Relaxed point defects in Cu2HgSiTe2S2 (C2)

Each is one defect in a periodic cell, named by the atoms that it adds and removes. Nearby atoms may have rearranged, and its site needn't be the most stable one. Unless it was free, the lattice is the bulk crystal's, which may come from another functional.

One interstitial S atom (Cu12Hg6S13Si6Te12), loosely relaxed in r2SCAN:
49
Lattice="3.6 -8.7241 5.2199 3.6 8.7241 5.2199 -5.1102 0 10.4183" pbc="T T T"
S 0.484 1.357 2.137
Cu 1.312 2.914 3.639
Cu 1.315 -2.977 3.656
Te -0.473 -1.28 4.439
Hg 3.59 0.051 5.231
Hg 3.461 5.768 5.395
Te 1.57 -4.148 5.935
Te 1.484 1.71 5.919
Cu -0.292 -0.009 6.667
S -2.125 1.34 7.059
S 4.172 -1.496 7.302
S 4.135 4.21 7.356
Si 2.283 -8.449 7.84
Si 2.375 -2.592 7.76
Si 2.275 3.179 7.828
S 0.649 -1.418 8.221
S 0.503 4.32 8.221
Cu -1.309 2.916 8.48
Cu 4.826 0.083 8.847
Cu -1.033 -2.615 9.084
Te -3.141 -1.243 9.635
Te 3.138 -4.085 9.652
Te 3.049 1.726 9.766
Hg 0.962 -5.697 10.284
Hg 0.972 -0.07 10.487
Hg 1.105 5.774 10.609
Te -1.488 1.198 10.68
Te 5.054 -1.133 11.134
Te -1.07 -4.045 11.208
S -0.076 3.131 11.154
Cu 3.329 -2.882 11.937
Cu -3.068 -0.253 12.115
Cu 3.373 2.992 12.063
S 1.563 -1.554 12.565
Si -0.286 -8.433 12.949
S 1.858 4.533 12.89
Si -0.218 -2.65 13.111
Si -0.059 3.526 13.189
S 4.088 1.365 13.525
S -2.026 -1.585 13.628
S -2.021 4.352 13.644
Cu 2.358 -0.024 14.076
Te 0.58 1.712 14.817
Te 0.651 -4.149 14.937
Hg -1.461 -5.843 15.599
Te 2.522 -1.242 16.34
Cu 0.792 2.857 17.129
Cu 0.804 -2.922 17.265
S 1.541 1.395 18.718
